Relaxed structures: NbPo2H

Sheets with different numbers of (0001) layers were taken from layered NbPo2H, stacked as in the bulk. Indices refer to the conventional cell of the ordered crystal (R3m). Each sheet stands free in vacuum, and its atoms and in-plane lattice relaxed.

NbPo2H (R3m), relaxed in rVV10 (our DFT code):
{"group": "R3m", "cell": {"a": 3.722, "c": 22.724}, "sites": [["H", "3a", 0, 0, 0.3332], ["Nb", "3a", 0, 0, 0.0002], ["Po", "3a", 0, 0, 0.5764], ["Po", "3a", 0, 0, 0.757]]}

NbPo2H (R3m), relaxed in r2SCAN+D3(BJ) (our DFT code):
{"group": "R3m", "cell": {"a": 3.664, "c": 22.554}, "sites": [["H", "3a", 0, 0, 0.6668], ["Nb", "3a", 0, 0, 0.9998], ["Po", "3a", 0, 0, 0.244], ["Po", "3a", 0, 0, 0.4225]]}

NbPo2H (R3m), relaxed in rev-vdW-DF2 (CP2K):
{"group": "R3m", "cell": {"a": 3.703, "c": 22.868}, "sites": [["H", "3a", 0, 0, 0.6668], ["Nb", "3a", 0, 0, 0.9998], ["Po", "3a", 0, 0, 0.244], ["Po", "3a", 0, 0, 0.4225]]}

A sheet of NbPo2H (R3m), 1 layer, relaxed in HSE06+D3 (VASP):
4
Lattice="3.6398 0 0 -1.8199 3.1522 0 0 0 17.1041" pbc="T T F"
Po 1.82 1.051 6.555
Nb 0 0 8.552
H 0 2.101 8.552
Po 1.82 1.051 10.55

A sheet of NbPo2H (R3m), 1 layer, relaxed in rVV10 (our DFT code):
4
Lattice="3.7114 0 0 -1.8557 3.2142 0 0 0 17.1041" pbc="T T F"
Po 1.856 1.071 6.5
Nb 0 0 8.552
H 0 2.143 8.552
Po 1.856 1.071 10.605

A sheet of NbPo2H (R3m), 1 layer, relaxed in r2SCAN+D3(BJ) (our DFT code):
4
Lattice="3.6637 0 0 -1.8318 3.1728 0 0 0 17.1041" pbc="T T F"
Po 1.832 1.058 6.539
Nb 0 0 8.552
H 0 2.115 8.552
Po 1.832 1.058 10.566

A sheet of NbPo2H (R3m), 1 layer, relaxed in rev-vdW-DF2 (CP2K):
4
Lattice="3.6954 0 0 -1.8477 3.2003 0 0 0 17.1041" pbc="T T F"
Po 1.848 1.067 6.511
Nb 0 0 8.552
H 0 2.134 8.552
Po 1.848 1.067 10.594

A sheet of NbPo2H (R3m), 2 layers, relaxed in HSE06+D3 (VASP):
8
Lattice="3.6306 0 0 -1.8153 3.1442 0 0 0 24.6793" pbc="T T F"
Po 1.815 1.048 6.578
Nb 0 0 8.576
H 0 2.096 8.582
Po 1.815 1.048 10.58
Po 0 0 14.101
H 1.815 1.048 16.106
Nb 0 2.096 16.099
Po 0 0 18.099

A sheet of NbPo2H (R3m), 2 layers, relaxed in rVV10 (our DFT code):
8
Lattice="3.7168 0 0 -1.8584 3.2189 0 0 0 24.6793" pbc="T T F"
Po 1.858 1.073 6.495
Nb 0 0 8.543
H 0 2.146 8.552
Po 1.858 1.073 10.602
Po 0 0 14.078
H 1.858 1.073 16.135
Nb 0 2.146 16.133
Po 0 0 18.183

A sheet of NbPo2H (R3m), 2 layers, relaxed in r2SCAN+D3(BJ) (our DFT code):
8
Lattice="3.6633 0 0 -1.8316 3.1725 0 0 0 24.6793" pbc="T T F"
Po 1.832 1.057 6.559
Nb 0 0 8.569
H 0 2.115 8.577
Po 1.832 1.057 10.587
Po 0 0 14.094
H 1.832 1.057 16.111
Nb 0 2.115 16.106
Po 0 0 18.118

A sheet of NbPo2H (R3m), 2 layers, relaxed in rev-vdW-DF2 (CP2K):
8
Lattice="3.6987 0 0 -1.8494 3.2032 0 0 0 24.6793" pbc="T T F"
Po 1.849 1.068 6.481
Nb 0 0 8.518
H 0 2.135 8.523
Po 1.849 1.068 10.563
Po 0 0 14.119
H 1.849 1.068 16.158
Nb 0 2.135 16.16
Po 0 0 18.199

A sheet of NbPo2H (R3m), 3 layers, relaxed in HSE06+D3 (VASP):
12
Lattice="3.6305 0 0 -1.8152 3.1441 0 0 0 32.2545" pbc="T T F"
Po 1.815 1.048 6.615
Nb 0 0 8.612
H 0 2.096 8.619
Po 1.815 1.048 10.615
Po 0 0 14.129
H 1.815 1.048 16.134
Nb 0 2.096 16.126
Po 0 0 18.126
Po 0 2.096 21.639
H 0 0 23.64
Nb 1.815 1.048 23.64
Po 0 2.096 25.638

A sheet of NbPo2H (R3m), 3 layers, relaxed in rVV10 (our DFT code):
12
Lattice="3.7187 0 0 -1.8593 3.2205 0 0 0 32.2545" pbc="T T F"
Po 1.859 1.073 6.496
Nb 0 0 8.543
H 0 2.147 8.552
Po 1.859 1.073 10.601
Po 0 0 14.074
H 1.859 1.073 16.133
Nb 0 2.147 16.124
Po 0 0 18.182
Po 0 2.147 21.655
H 0 0 23.71
Nb 1.859 1.073 23.708
Po 0 2.147 25.757

A sheet of NbPo2H (R3m), 3 layers, relaxed in r2SCAN+D3(BJ) (our DFT code):
12
Lattice="3.6634 0 0 -1.8317 3.1726 0 0 0 32.2545" pbc="T T F"
Po 1.832 1.058 6.579
Nb 0 0 8.588
H 0 2.115 8.596
Po 1.832 1.058 10.605
Po 0 0 14.115
H 1.832 1.058 16.132
Nb 0 2.115 16.125
Po 0 0 18.14
Po 0 2.115 21.648
H 0 0 23.665
Nb 1.832 1.058 23.663
Po 0 2.115 25.676

A sheet of NbPo2H (R3m), 3 layers, relaxed in rev-vdW-DF2 (CP2K):
12
Lattice="3.7007 0 0 -1.8503 3.2049 0 0 0 32.2545" pbc="T T F"
Po 1.85 1.068 6.464
Nb 0 0 8.502
H 0 2.137 8.506
Po 1.85 1.068 10.544
Po 0 0 14.087
H 1.85 1.068 16.131
Nb 0 2.137 16.124
Po 0 0 18.167
Po 0 2.137 21.712
H 0 0 23.751
Nb 1.85 1.068 23.753
Po 0 2.137 25.791
